Relaxed surfaces of HfMnB4 (Cmmm)

Miller indices refer to the conventional cell with roughly a = 7.1 Å, b = 9.0 Å, c = 3.3 Å. A slab's termination, or an adsorbate's site, needn't be the most stable one. Unless it was free, the lattice is the bulk crystal's, which may come from another functional.

A (131) slab (48 B, 12 Hf and 12 Mn atoms), relaxed in r2SCAN:
72
Lattice="6.6225 0 0 -2.2265 7.5061 0 0 0 26.6327" pbc="T T F"
B 0.525 0.87 7.597
Mn 2.383 1.922 7.568
B -0.453 7.359 7.56
B 4.072 3.521 7.654
B 1.542 5.354 7.912
Hf 4.077 5.925 7.941
B 2.462 3.998 8.201
B 4.467 2.026 8.327
Hf -0.129 3.326 8.3
B -0.031 5.889 8.275
B 5.716 0.846 8.431
Mn 1.547 7.372 8.361
B 3.339 1.689 9.633
B 2.071 2.83 9.608
B -0.981 5.312 9.685
Mn 4.013 3.757 9.807
B 3.123 7.234 9.87
Hf 1.255 0.37 9.994
Hf 1.563 5.214 10.402
B 4.068 5.872 10.39
Mn 5.36 1.809 10.481
B 3.783 0.31 10.552
B 0.722 2.778 10.645
B -0.535 3.93 10.586
B 3.674 4.721 11.743
B 4.932 3.575 11.794
B 0.62 7.198 11.839
Mn -0.98 5.674 11.883
B 0.333 1.625 11.993
Hf 2.847 2.259 12.072
B 1.264 0.266 12.516
Hf 3.151 7.145 12.465
Mn 0.362 3.712 12.626
B 5.386 2.2 12.677
B 1.075 5.818 12.727
B 2.335 4.676 12.792
B -1.358 6.607 13.841
B -0.098 5.465 13.906
Mn 2.842 0.064 14.007
B 4.44 1.576 13.956
B 1.94 3.511 14.117
Hf 4.449 4.138 14.168
Hf 0.357 1.517 14.561
B 2.87 2.152 14.64
Mn 1.957 5.609 14.749
B 4.894 0.201 14.839
B 0.357 4.085 14.794
B 3.926 6.562 14.889
B 2.482 0.998 15.988
B 1.512 7.353 16.047
B -0.58 3.467 16.081
Mn 4.466 1.968 16.151
B 3.532 5.411 16.243
Hf -0.585 6.068 16.231
Hf 1.949 3.407 16.639
Mn 5.813 0.019 16.825
B 4.476 4.049 16.763
B 1.958 5.971 16.947
B 1.132 0.946 17.025
B -0.135 2.087 17
B 4.11 2.931 18.202
Hf 3.332 0.45 18.333
B 5.359 1.751 18.306
Mn -0.57 3.911 18.271
B 1.008 5.394 18.357
B -1.485 7.284 18.432
Hf 3.522 5.358 18.692
B -0.566 5.929 18.721
B 5.754 0.256 18.978
B 2.678 2.906 19.036
Mn 0.82 1.855 19.065
B 1.429 3.924 19.073

A (221) slab (80 B, 20 Hf and 20 Mn atoms), relaxed in r2SCAN:
120
Lattice="8.6987 0 0 -1.8159 11.3888 0 0 0 24.5188" pbc="T T F"
B 6.486 3.195 7.568
B 2.149 3.262 7.649
Mn 4.433 3.692 7.621
B 6.242 4.819 7.599
B 5.578 8.889 7.568
B 1.241 8.956 7.649
Mn 3.525 9.386 7.621
B 5.334 10.514 7.599
B 2.745 0.506 7.878
B 1.837 6.201 7.878
Hf 0.099 4.434 7.954
Hf -0.809 10.128 7.954
B 2.601 4.785 8.22
B 1.693 10.479 8.22
Hf 5.404 0.927 8.312
Mn 1.031 1.619 8.312
B 3.14 2.059 8.25
Hf 4.497 6.621 8.312
Mn 0.123 7.313 8.312
B 2.232 7.754 8.25
B 7.891 0.42 8.402
B 7.579 2.186 8.368
B 6.983 6.114 8.402
B 6.671 7.881 8.368
B 4.064 2.735 9.611
B 3.775 4.502 9.614
B 3.157 8.43 9.611
B 2.867 10.197 9.614
B -0.212 2.862 9.71
B -1.12 8.557 9.71
B 0.347 0.152 9.848
Mn 1.987 3.306 9.83
B -0.561 5.847 9.848
Mn 1.079 9.001 9.83
Hf 6.305 4.019 10
Hf 5.397 9.713 10
Hf 2.893 0.524 10.378
Mn 7.23 1.222 10.413
B 0.145 4.387 10.408
Hf 1.985 6.218 10.378
Mn 6.322 6.916 10.413
B -0.763 10.082 10.408
B 0.694 1.667 10.525
B -0.214 7.361 10.525
B 5.402 0.01 10.632
B 5.1 1.799 10.608
B 4.494 5.705 10.632
B 4.192 7.493 10.608
B 1.344 4.124 11.743
B 0.436 9.818 11.743
B 1.641 2.347 11.765
B 0.733 8.042 11.765
B 6.048 2.478 11.862
Mn 8.225 2.925 11.936
B 5.14 8.172 11.862
Mn 7.317 8.62 11.936
Hf 3.854 3.627 12.048
B 5.691 5.448 11.966
Hf 2.946 9.321 12.048
B 4.783 11.142 11.966
Hf 0.441 0.123 12.471
Hf -0.467 5.818 12.471
Mn 4.769 0.825 12.582
B 6.394 3.997 12.553
Mn 3.861 6.519 12.582
B 5.487 9.691 12.553
B 6.946 1.272 12.657
B 6.038 6.967 12.657
B 2.654 1.403 12.754
B 2.043 5.321 12.775
B 1.746 7.097 12.754
B 1.135 11.015 12.775
B 7.894 1.951 13.911
B 7.592 3.74 13.887
B 6.986 7.646 13.911
B 6.684 9.434 13.887
B 3.601 2.083 13.994
B 2.693 7.778 13.994
Mn 5.764 2.528 14.106
Hf 1.403 3.226 14.141
B 3.242 5.057 14.111
Mn 4.856 8.223 14.106
Hf 0.495 8.921 14.141
B 2.334 10.752 14.111
Hf 5.781 5.426 14.519
Hf 4.873 11.12 14.519
Mn 2.308 0.444 14.689
B 3.948 3.598 14.671
Mn 1.4 6.138 14.689
B 3.04 9.292 14.671
B 4.508 0.888 14.809
B 3.6 6.582 14.809
B 0.231 1.015 14.908
B -0.387 4.942 14.904
B -0.677 6.709 14.908
B -1.295 10.637 14.904
B 5.103 3.33 16.117
B 4.195 9.025 16.117
B 5.415 1.564 16.151
Mn 3.264 2.131 16.207
Hf 7.589 2.823 16.207
B 4.507 7.258 16.151
Mn 2.356 7.826 16.207
Hf 6.681 8.517 16.207
B 1.155 1.691 16.269
B 0.786 4.66 16.299
B 0.247 7.385 16.269
B -0.122 10.354 16.299
B 1.55 3.244 16.641
Hf 3.288 5.011 16.564
B 0.642 8.938 16.641
Hf 2.381 10.705 16.564
Mn 8.56 0.058 16.898
B 2.146 0.488 16.87
B 5.844 4.625 16.92
Mn 7.652 5.753 16.898
B 1.238 6.183 16.87
B 4.936 10.32 16.92
B 6.507 0.555 16.951
B 5.6 6.249 16.951

A (021) slab (64 B, 16 Hf and 16 Mn atoms, net moment 4.4 μB), relaxed in r2SCAN with the first 34 atoms held:
96
Lattice="6.6225 0 0 -1.0339 12.0061 0 0 0 25.582" pbc="T T F"
B 3.323 2.12 10.905
B -0.506 8.123 10.905
B 3.784 0.517 11.245
B 2.065 3.21 11.246
B -0.044 6.52 11.245
B 4.859 9.213 11.246
Mn 5.381 1.952 11.729
Mn 4.036 4.051 11.733
Mn 1.553 7.955 11.729
Mn 0.207 10.054 11.733
B 0.729 2.793 12.216
B 5.633 5.486 12.217
B 3.524 8.796 12.216
B 1.805 11.489 12.217
B 6.094 3.883 12.556
B 2.266 9.886 12.556
Hf 1.548 5.211 12.791
Hf 4.342 11.214 12.791
B 0.339 1.236 13.053
B 4.057 5.789 13.054
B 3.133 7.239 13.053
B 0.229 11.792 13.054
Hf 2.848 1.813 13.316
Hf 5.642 7.816 13.316
B 4.924 3.142 13.551
B 1.096 9.145 13.551
B 5.386 1.538 13.891
B 3.667 4.231 13.892
B 1.558 7.541 13.891
B -0.162 10.234 13.892
Mn 0.361 2.973 14.374
Mn 5.637 5.073 14.378
Mn 3.155 8.976 14.374
Mn 1.809 11.076 14.378
Hf 5.048 3.213 7.715
B 0.798 3.761 7.902
B -0.071 5.127 7.894
B 3.692 9.843 7.967
B 2.803 11.206 7.971
Hf 2.369 5.704 8.204
Hf 5.19 11.766 8.2
B 1.829 1.142 8.275
B 4.577 7.167 8.266
B 0.512 2.156 8.404
B 4.955 5.546 8.367
B 3.31 8.193 8.549
B 1.169 11.558 8.537
Mn 3.775 0.932 9.041
Mn 2.433 3.027 9.039
Mn -0.074 6.89 9.055
Mn 5.208 9.039 9.07
B 5.778 1.755 9.538
B 4.02 4.498 9.521
B 1.907 7.767 9.461
B 0.201 10.463 9.468
B 0.637 8.847 9.812
B 4.509 2.881 9.917
Hf -0.033 4.187 10.214
Hf 2.674 10.14 10.151
B 5.372 0.231 10.423
B 2.469 4.767 10.417
B 1.537 6.231 10.418
B 5.271 10.774 10.429
Hf 1.257 0.783 10.725
Hf 4.03 6.813 10.721
B 2.315 3.813 14.832
B 4.435 0.495 14.853
B 0.582 6.51 14.86
B 5.114 9.805 14.853
B 1.033 4.896 15.203
B 3.847 10.886 15.216
Hf 0.339 0.217 15.341
Hf 3.204 6.268 15.371
B 2.861 0.803 15.7
B 1.921 2.244 15.683
B 5.645 6.803 15.727
B 4.733 8.255 15.725
Hf 4.471 2.865 15.988
Hf 0.69 8.874 15.967
B -0.128 4.184 16.278
B 2.713 10.143 16.295
B 0.321 2.564 16.63
B 5.195 5.257 16.556
B 3.139 8.501 16.559
B 1.439 11.23 16.637
Mn 4.438 0.128 17.032
Mn 1.945 3.989 16.957
Mn 0.589 6.124 17.064
Mn 4.782 9.937 17.109
B 3.751 4.83 17.324
B 2.169 7.375 17.349
B 6.052 1.413 17.436
B 0.017 10.929 17.444
B 2.503 5.807 17.756
B 5.371 11.879 17.841
Hf 1.812 1.173 17.857

A (010) slab (48 B, 12 Hf and 12 Mn atoms), relaxed in r2SCAN:
72
Lattice="6.5138 0 0 3.2569 7.1198 0 0 0 27.7061" pbc="T T F"
Hf 3.257 0.002 7.696
Hf 6.514 0.002 7.696
B 1.628 1.844 7.9
B 4.885 1.844 7.9
B 4.885 5.274 7.893
B 8.142 5.274 7.893
B 1.628 3.557 8.293
B 4.885 3.557 8.293
Mn 3.257 2.323 9.265
Mn 6.514 2.323 9.265
Mn 3.257 4.785 9.259
Mn 6.514 4.785 9.259
B 1.628 0.865 9.377
B 4.885 0.865 9.377
B 4.885 6.249 9.377
B 8.142 6.249 9.377
B 1.628 3.558 10.084
B 4.885 3.558 10.084
B 1.628 1.98 10.753
B 4.885 1.98 10.753
B 4.885 5.136 10.755
B 8.142 5.136 10.755
Hf 3.257 7.119 11.152
Hf 6.514 7.119 11.152
Hf 3.257 3.562 12.023
Hf 6.514 3.562 12.023
B 1.628 1.612 12.42
B 4.885 1.612 12.42
B 4.885 5.512 12.418
B 8.142 5.512 12.418
B 4.885 7.119 12.999
B 8.142 7.119 12.999
Mn 3.257 1.251 13.85
Mn 6.514 1.251 13.85
B 1.628 2.703 13.855
B 4.885 2.703 13.855
B 4.885 4.419 13.851
B 8.142 4.419 13.851
Mn 3.257 5.87 13.857
Mn 6.514 5.87 13.857
B 1.628 0.003 14.707
B 4.885 0.003 14.707
B 1.628 1.61 15.288
B 4.885 1.61 15.288
B 4.885 5.51 15.286
B 8.142 5.51 15.286
Hf 3.257 3.559 15.683
Hf 6.514 3.559 15.683
Hf 3.257 0.003 16.554
Hf 6.514 0.003 16.554
B 1.628 1.986 16.951
B 4.885 1.986 16.951
B 4.885 5.142 16.953
B 8.142 5.142 16.953
B 4.885 3.563 17.622
B 8.142 3.563 17.622
B 1.628 0.872 18.33
B 4.885 0.872 18.33
B 4.885 6.256 18.329
B 8.142 6.256 18.329
Mn 3.257 2.337 18.447
Mn 6.514 2.337 18.447
Mn 3.257 4.799 18.441
Mn 6.514 4.799 18.441
B 4.885 3.565 19.413
B 8.142 3.565 19.413
B 1.628 1.847 19.813
B 4.885 1.847 19.813
B 4.885 5.278 19.806
B 8.142 5.278 19.806
Hf 0 -0.001 20.01
Hf 3.257 -0.001 20.01
